Relaxed structures: I41/amd HfSiO4(110) on Fm-3m AgBr(100)

3 cells of HfSiO4(110) on 5 of AgBr(100), with [001] along [001]; the film is strained by +3.2% and −3.7% in the plane and −0.1% along its normal. The learned potential PET-MAD placed the film on the substrate, for up to three pairs of terminations. DFT then relaxed up to 6 Å on each side of the interface, with the rest of the substrate held and the rest of the film rigid, and the same atoms of each slab alone.

The interface (40 Ag, 40 Br, 24 Hf, 96 O and 24 Si atoms), relaxed in r2SCAN+rVV10:
224
Lattice="4.0586 4.0586 0 -12.1758 8.1172 0 0 0 56" pbc="T T F"
Br -0.004 0.018 7.538
Br -4.062 4.076 7.538
Br -0.004 4.076 7.538
Br -8.121 8.135 7.538
Br -4.062 8.135 7.538
Ag -2.031 2.046 7.837
Ag 2.028 2.046 7.837
Ag -6.089 6.104 7.837
Ag -2.031 6.104 7.837
Ag -6.089 10.163 7.837
Ag 0.006 0.01 10.397
Ag -4.052 4.068 10.397
Ag 0.006 4.068 10.397
Ag -8.111 8.127 10.397
Ag -4.052 8.127 10.397
Br -2.023 2.041 10.611
Br 2.035 2.041 10.611
Br -6.082 6.1 10.611
Br -2.023 6.1 10.611
Br -6.082 10.158 10.611
Br 0 0 13.429
Ag -2.029 2.029 13.429
Ag 2.029 2.029 13.429
Br -4.059 4.059 13.429
Br 0 4.059 13.429
Ag -6.088 6.088 13.429
Ag -2.029 6.088 13.429
Br -8.117 8.117 13.429
Br -4.059 8.117 13.429
Ag -6.088 10.146 13.429
Ag 0 0 16.299
Br -2.029 2.029 16.299
Br 2.029 2.029 16.299
Ag -4.059 4.059 16.299
Ag 0 4.059 16.299
Br -6.088 6.088 16.299
Br -2.029 6.088 16.299
Ag -8.117 8.117 16.299
Ag -4.059 8.117 16.299
Br -6.088 10.146 16.299
Br 0 0 19.169
Ag -2.029 2.029 19.169
Ag 2.029 2.029 19.169
Br -4.059 4.059 19.169
Br 0 4.059 19.169
Ag -6.088 6.088 19.169
Ag -2.029 6.088 19.169
Br -8.117 8.117 19.169
Br -4.059 8.117 19.169
Ag -6.088 10.146 19.169
Ag 0 0 22.038
Br -2.029 2.029 22.038
Br 2.029 2.029 22.038
Ag -4.059 4.059 22.038
Ag 0 4.059 22.038
Br -6.088 6.088 22.038
Br -2.029 6.088 22.038
Ag -8.117 8.117 22.038
Ag -4.059 8.117 22.038
Br -6.088 10.146 22.038
Br 3.911 4.036 24.83
Ag -10.199 10.019 24.808
Br -4.089 4.039 24.949
Br -0.106 3.987 24.935
Ag -2.056 6.064 24.866
Br -7.924 8.114 24.865
Ag -6.016 10.274 24.858
Br -3.972 8.187 25.012
Ag -2.136 1.955 25.109
Ag -5.968 6.136 25.053
Br -10.259 9.962 27.533
Br -5.952 10.41 27.624
Ag 3.886 3.903 27.663
Br -2.091 6.008 27.677
Ag -7.91 8.35 27.697
Ag -0.341 3.659 27.811
Ag -4.214 4.05 27.772
Ag -3.695 8.49 27.876
Br -2.338 1.657 28.124
Br -5.785 6.489 28.31
O -8.107 5.63 30.247
O 0.106 2.232 30.261
O 2.856 3.052 30.286
O -5.318 3.55 30.276
O -2.593 4.329 30.307
O -6.814 8.94 30.316
Si 1.478 2.618 31.044
Si -5.416 9.334 31.049
Si -3.964 3.943 31.081
Hf -0.58 0.615 31.319
Hf -1.946 5.978 31.308
Hf -7.389 7.26 31.289
O 1.439 3.978 31.997
O -3.982 5.322 31.999
O 0.081 6.631 32.011
O -9.422 6.662 31.971
O -5.366 7.968 31.987
O -10.712 9.348 31.969
O -1.378 1.92 32.693
O -1.174 4.65 32.698
O -6.592 5.968 32.681
O -2.739 7.306 32.681
O -8.144 8.636 32.694
O -7.934 11.411 32.688
Si -1.279 3.284 33.548
Si -6.691 4.608 33.541
Hf 0.759 5.297 33.514
Hf -4.67 6.651 33.502
Hf -10.068 8.002 33.507
Si -8.04 10.024 33.52
O -2.63 3.158 34.401
O 0.075 3.389 34.399
O -5.338 4.731 34.392
O -3.986 8.558 34.392
O -9.392 9.92 34.384
O -6.688 10.141 34.382
O 2.111 4.506 34.968
O -3.303 5.858 34.966
O -0.603 6.088 34.973
O -8.717 7.206 34.972
O -6.019 7.437 34.968
O -11.427 8.797 34.969
Si -0.601 0.561 35.841
Hf 1.426 2.591 35.84
Hf -3.985 3.944 35.84
Si -1.954 5.973 35.841
Si -7.366 7.325 35.841
Hf -5.338 9.355 35.84
O -0.474 1.907 36.717
O -2.086 4.63 36.721
O -7.497 5.983 36.721
O -1.827 7.318 36.717
O -7.239 8.671 36.717
O -8.85 11.394 36.721
O -3.18 2.583 37.281
O 0.62 3.954 37.277
O -4.792 5.307 37.277
O -4.533 7.995 37.281
O -9.944 9.348 37.281
O -6.145 10.719 37.277
Hf -1.278 3.269 38.157
Hf -6.689 4.622 38.157
Si 0.751 5.297 38.157
Si -4.66 6.65 38.157
Si -10.072 8.002 38.157
Hf -8.042 10.033 38.157
O -1.968 1.375 39.039
O -0.587 5.158 39.041
O -5.998 6.511 39.041
O -3.32 6.787 39.039
O -11.41 7.864 39.041
O -8.732 8.139 39.039
O 0.09 2.451 39.588
O -5.321 3.804 39.588
O -2.644 4.081 39.591
O -8.055 5.434 39.591
O -6.674 9.216 39.588
O -9.408 10.845 39.591
Hf -0.603 0.561 40.472
Si 1.428 2.59 40.472
Si -3.983 3.943 40.472
Hf -1.956 5.973 40.472
Hf -7.368 7.326 40.472
Si -5.336 9.355 40.472
O 1.555 3.936 41.349
O -3.857 5.289 41.349
O -9.268 6.641 41.349
O -0.056 6.659 41.352
O -5.468 8.012 41.352
O -10.879 9.365 41.352
O -1.41 1.925 41.908
O -1.151 4.613 41.912
O -6.562 5.965 41.912
O -2.763 7.337 41.908
O -8.174 8.689 41.908
O -7.915 11.377 41.912
Si -1.278 3.267 42.789
Si -6.69 4.62 42.789
Hf 0.751 5.298 42.788
Hf -4.66 6.651 42.788
Hf -10.072 8.004 42.788
Si -8.043 10.032 42.789
O -2.623 3.151 43.665
O 0.068 3.384 43.663
O -5.343 4.737 43.663
O -3.976 8.562 43.665
O -9.388 9.915 43.665
O -6.696 10.148 43.663
O 2.108 4.499 44.229
O -3.303 5.852 44.229
O -0.603 6.094 44.232
O -8.714 7.205 44.229
O -6.015 7.447 44.232
O -11.426 8.8 44.232
Si -0.601 0.561 45.085
Hf 1.426 2.592 45.132
Hf -3.986 3.945 45.132
Si -1.954 5.972 45.085
Si -7.365 7.325 45.085
Hf -5.339 9.357 45.132
O -0.509 1.928 45.938
O -2.052 4.607 45.941
O -7.464 5.96 45.941
O -1.862 7.34 45.938
O -7.273 8.693 45.938
O -8.817 11.372 45.941
O 0.781 3.935 46.644
O -4.63 5.287 46.644
O -5.983 10.699 46.644
O -3.345 2.608 46.655
O -4.698 8.019 46.655
O -10.109 9.372 46.655
Hf -1.279 3.267 47.298
Hf -6.69 4.619 47.298
Hf -8.043 10.031 47.298
Si 0.75 5.297 47.61
Si -4.662 6.649 47.61
Si -10.073 8.002 47.61
O -1.962 1.706 48.399
O -0.591 4.82 48.404
O -6.002 6.173 48.404
O -3.315 7.118 48.399
O -8.726 8.471 48.399
O -7.355 11.585 48.404

The strained slab of I41/amd HfSiO4(110) alone (24 Hf, 96 O and 24 Si atoms), relaxed in r2SCAN+rVV10:
144
Lattice="4.0586 4.0586 0 -12.1758 8.1172 0 0 0 32" pbc="T T F"
O 0.071 2.136 6.927
O 2.777 3.048 6.93
O -2.634 4.401 6.929
O -8.046 5.753 6.93
O -1.282 7.547 6.927
O -6.693 8.9 6.927
Si 1.423 2.593 7.712
Si -3.988 3.946 7.712
Si -5.341 9.357 7.712
Hf -0.606 0.564 8.011
Hf -1.959 5.975 8.011
Hf -7.371 7.328 8.011
O 1.393 3.963 8.664
O -4.019 5.316 8.664
O 0.098 6.637 8.668
O -9.43 6.669 8.664
O -5.313 7.99 8.668
O -10.724 9.343 8.668
O -1.384 1.903 9.377
O -1.182 4.638 9.379
O -6.594 5.991 9.379
O -2.737 7.314 9.377
O -8.149 8.667 9.377
O -7.947 11.403 9.379
Si -1.283 3.27 10.23
Si -6.694 4.623 10.23
Hf 0.747 5.299 10.189
Hf -4.665 6.652 10.189
Hf -10.076 8.005 10.189
Si -8.047 10.034 10.23
O -2.634 3.153 11.085
O 0.07 3.385 11.082
O -5.341 4.738 11.082
O -3.987 8.565 11.085
O -9.398 9.918 11.085
O -6.694 10.15 11.082
O 2.106 4.505 11.65
O -3.305 5.858 11.65
O -0.61 6.091 11.653
O -8.717 7.211 11.65
O -6.022 7.444 11.653
O -11.433 8.797 11.653
Si -0.605 0.564 12.527
Hf 1.422 2.594 12.526
Hf -3.989 3.946 12.526
Si -1.958 5.975 12.527
Si -7.37 7.328 12.527
Hf -5.342 9.358 12.526
O -0.478 1.909 13.403
O -2.09 4.633 13.406
O -7.501 5.986 13.406
O -1.831 7.321 13.403
O -7.243 8.674 13.403
O -8.854 11.397 13.406
O -3.184 2.586 13.966
O 0.615 3.957 13.962
O -4.796 5.31 13.962
O -4.537 7.998 13.966
O -9.948 9.35 13.966
O -6.149 10.722 13.962
Hf -1.282 3.272 14.843
Hf -6.694 4.625 14.843
Si 0.747 5.3 14.843
Si -4.665 6.652 14.843
Si -10.076 8.005 14.843
Hf -8.046 10.036 14.843
O -1.972 1.378 15.724
O -0.591 5.161 15.727
O -6.003 6.514 15.727
O -3.325 6.789 15.724
O -11.414 7.867 15.727
O -8.736 8.142 15.724
O 0.086 2.454 16.273
O -5.325 3.807 16.273
O -2.648 4.084 16.276
O -8.059 5.437 16.276
O -6.678 9.219 16.273
O -9.412 10.848 16.276
Hf -0.607 0.564 17.157
Si 1.424 2.593 17.158
Si -3.988 3.946 17.158
Hf -1.96 5.976 17.157
Hf -7.372 7.329 17.157
Si -5.34 9.358 17.158
O 1.551 3.939 18.034
O -3.861 5.291 18.034
O -9.272 6.644 18.034
O -0.06 6.662 18.038
O -5.472 8.015 18.038
O -10.883 9.368 18.038
O -1.414 1.928 18.594
O -1.155 4.615 18.598
O -6.566 5.968 18.598
O -2.767 7.339 18.594
O -8.178 8.692 18.594
O -7.919 11.38 18.598
Si -1.282 3.27 19.474
Si -6.694 4.623 19.474
Hf 0.747 5.301 19.474
Hf -4.664 6.654 19.474
Hf -10.076 8.007 19.474
Si -8.047 10.035 19.474
O 0.064 3.386 20.349
O -5.348 4.739 20.349
O -6.7 10.151 20.349
O -2.627 3.153 20.351
O -3.98 8.565 20.351
O -9.392 9.918 20.351
O 2.104 4.502 20.915
O -3.307 5.855 20.915
O -0.607 6.097 20.917
O -8.719 7.208 20.915
O -6.019 7.45 20.917
O -11.43 8.803 20.917
Si -0.605 0.564 21.77
Hf 1.421 2.595 21.817
Hf -3.99 3.948 21.817
Si -1.958 5.975 21.77
Si -7.369 7.328 21.77
Hf -5.343 9.359 21.817
O -0.513 1.931 22.624
O -2.057 4.61 22.626
O -7.468 5.963 22.626
O -1.866 7.343 22.624
O -7.277 8.696 22.624
O -8.821 11.375 22.626
O -3.349 2.611 23.34
O 0.777 3.938 23.33
O -4.634 5.29 23.33
O -4.702 8.022 23.34
O -10.113 9.375 23.34
O -5.987 10.702 23.33
Hf -1.283 3.269 23.984
Hf -6.694 4.622 23.984
Hf -8.047 10.034 23.984
Si 0.746 5.299 24.295
Si -4.666 6.652 24.295
Si -10.077 8.005 24.295
O -1.966 1.709 25.084
O -0.595 4.823 25.09
O -6.006 6.176 25.09
O -3.319 7.12 25.084
O -8.73 8.473 25.084
O -7.359 11.587 25.09
